Relaxed crystal structures

Lu2HfO4S (Cmcm), relaxed in r2SCAN:
{"group": "Cmcm", "cell": {"a": 3.589, "b": 12.459, "c": 9.836}, "sites": [["Hf", "4c", 0, 0.929, 0.25], ["Lu", "8f", 0, 0.6375, 0.0446], ["O", "8f", 0, 0.4687, 0.1279], ["O", "8f", 0, 0.8204, 0.082], ["S", "4c", 0, 0.1429, 0.25]]}

Lu2HfO4S (Cmc21), relaxed in r2SCAN:
{"group": "Cmc2_1", "cell": {"a": 3.639, "b": 11.918, "c": 10.16}, "sites": [["Lu", "4a", 0, 0.9241, 0.25], ["Hf", "4a", 0, 0.638, 0.0437], ["Lu", "4a", 0, 0.6344, 0.4553], ["O", "4a", 0, 0.4805, 0.1227], ["O", "4a", 0, 0.4615, 0.3755], ["O", "4a", 0, 0.8174, 0.0645], ["O", "4a", 0, 0.825, 0.4511], ["S", "4a", 0, 0.1643, 0.2493]]}

YbHf2O4S (Cmcm), relaxed in r2SCAN:
{"group": "Cmcm", "cell": {"a": 3.631, "b": 11.607, "c": 10.405}, "sites": [["Yb", "4c", 0, 0.9125, 0.25], ["Hf", "8f", 0, 0.6335, 0.043], ["O", "8f", 0, 0.4723, 0.1179], ["O", "8f", 0, 0.8217, 0.0404], ["S", "4c", 0, 0.1772, 0.25]]}

Lu2HfO4S (Amm2), relaxed in r2SCAN:
{"group": "Amm2", "cell": {"a": 10.178, "b": 3.64, "c": 11.883}, "sites": [["Lu", "2a", 0, 0, 0.924], ["S", "2a", 0, 0, 0.1621], ["Hf", "4c", 0.206, 0, 0.6347], ["O", "4c", 0.1262, 0, 0.4768], ["O", "4c", 0.1849, 0, 0.8143], ["Lu", "2b", 0.5, 0, 0.0779], ["S", "2b", 0.5, 0, 0.8305], ["Lu", "4c", 0.2946, 0, 0.3624], ["O", "4c", 0.3735, 0, 0.535], ["O", "4c", 0.2976, 0, 0.1715]]}
